Relaxed structures: ZnGaAsS

Biaxial strain was applied to ZnGaAsS in the (0001) plane. Positive strain is tensile. Indices refer to the conventional cell of the ordered crystal (R3m). The atoms and the rest of the lattice relaxed, so that the only stress is the imposed one.

ZnGaAsS (R3m), relaxed in LDA (GPAW):
{"group": "R3m", "cell": {"a": 3.875, "c": 18.929}, "sites": [["As", "3a", 0, 0, 0.8741], ["Ga", "3a", 0, 0, 0.497], ["S", "3a", 0, 0, 0.3732], ["Zn", "3a", 0, 0, 0.0005]]}

ZnGaAsS (R3m), +0.75% biaxial strain in the (0001) plane, relaxed in r2SCAN (VASP):
{"group": "R3m", "cell": {"a": 3.951, "c": 19.09}, "sites": [["As", "3a", 0, 0, 0.8728], ["Ga", "3a", 0, 0, 0.4975], ["S", "3a", 0, 0, 0.3745], ["Zn", "3a", 0, 0, 0]]}

ZnGaAsS (R3m), +0.75% biaxial strain in the (0001) plane, relaxed in PBEsol (Quantum ESPRESSO):
{"group": "R3m", "cell": {"a": 3.937, "c": 19.003}, "sites": [["As", "3a", 0, 0, 0.8731], ["Ga", "3a", 0, 0, 0.4972], ["S", "3a", 0, 0, 0.3738], ["Zn", "3a", 0, 0, 0.0007]]}

ZnGaAsS (R3m), +0.75% biaxial strain in the (0001) plane, relaxed in LDA (GPAW):
{"group": "R3m", "cell": {"a": 3.905, "c": 18.85}, "sites": [["As", "3a", 0, 0, 0.1262], ["Ga", "3a", 0, 0, 0.5027], ["S", "3a", 0, 0, 0.627], ["Zn", "3a", 0, 0, 0.9993]]}

ZnGaAsS (R3m), +1.5% biaxial strain in the (0001) plane, relaxed in r2SCAN (VASP):
{"group": "R3m", "cell": {"a": 3.98, "c": 19.02}, "sites": [["As", "3a", 0, 0, 0.1274], ["Ga", "3a", 0, 0, 0.5023], ["S", "3a", 0, 0, 0.6258], ["Zn", "3a", 0, 0, 0.9997]]}

ZnGaAsS (R3m), +1.5% biaxial strain in the (0001) plane, relaxed in PBEsol (Quantum ESPRESSO):
{"group": "R3m", "cell": {"a": 3.966, "c": 18.929}, "sites": [["As", "3a", 0, 0, 0.1271], ["Ga", "3a", 0, 0, 0.5025], ["S", "3a", 0, 0, 0.6264], ["Zn", "3a", 0, 0, 0.9991]]}

ZnGaAsS (R3m), +1.5% biaxial strain in the (0001) plane, relaxed in LDA (GPAW):
{"group": "R3m", "cell": {"a": 3.934, "c": 18.775}, "sites": [["As", "3a", 0, 0, 0.1265], ["Ga", "3a", 0, 0, 0.5024], ["S", "3a", 0, 0, 0.6272], ["Zn", "3a", 0, 0, 0.999]]}

ZnGaAsS (R3m), +2.25% biaxial strain in the (0001) plane, relaxed in r2SCAN (VASP):
{"group": "R3m", "cell": {"a": 4.01, "c": 18.949}, "sites": [["As", "3a", 0, 0, 0.1277], ["Ga", "3a", 0, 0, 0.502], ["S", "3a", 0, 0, 0.626], ["Zn", "3a", 0, 0, 0.9994]]}

ZnGaAsS (R3m), +2.25% biaxial strain in the (0001) plane, relaxed in PBEsol (Quantum ESPRESSO):
{"group": "R3m", "cell": {"a": 3.996, "c": 18.859}, "sites": [["As", "3a", 0, 0, 0.1274], ["Ga", "3a", 0, 0, 0.5023], ["S", "3a", 0, 0, 0.6266], ["Zn", "3a", 0, 0, 0.9989]]}

ZnGaAsS (R3m), +2.25% biaxial strain in the (0001) plane, relaxed in LDA (GPAW):
{"group": "R3m", "cell": {"a": 3.963, "c": 18.702}, "sites": [["As", "3a", 0, 0, 0.8732], ["Ga", "3a", 0, 0, 0.4979], ["S", "3a", 0, 0, 0.3725], ["Zn", "3a", 0, 0, 0.0012]]}

ZnGaAsS (R3m), +2.25% biaxial strain in the (0001) plane, other dimensions held, relaxed in r2SCAN (VASP):
{"group": "R3m", "cell": {"a": 4.01, "c": 19.16}, "sites": [["As", "3a", 0, 0, 0.1275], ["Ga", "3a", 0, 0, 0.5022], ["S", "3a", 0, 0, 0.6256], ["Zn", "3a", 0, 0, 0.9999]]}

ZnGaAsS (R3m), +2.25% biaxial strain in the (0001) plane, other dimensions held, relaxed in PBEsol (Quantum ESPRESSO):
{"group": "R3m", "cell": {"a": 3.996, "c": 19.077}, "sites": [["As", "3a", 0, 0, 0.1272], ["Ga", "3a", 0, 0, 0.5025], ["S", "3a", 0, 0, 0.6262], ["Zn", "3a", 0, 0, 0.9993]]}

ZnGaAsS (R3m), +2.25% biaxial strain in the (0001) plane, other dimensions held, relaxed in LDA (GPAW):
{"group": "R3m", "cell": {"a": 3.963, "c": 18.928}, "sites": [["As", "3a", 0, 0, 0.8734], ["Ga", "3a", 0, 0, 0.4976], ["S", "3a", 0, 0, 0.373], ["Zn", "3a", 0, 0, 0.0007]]}
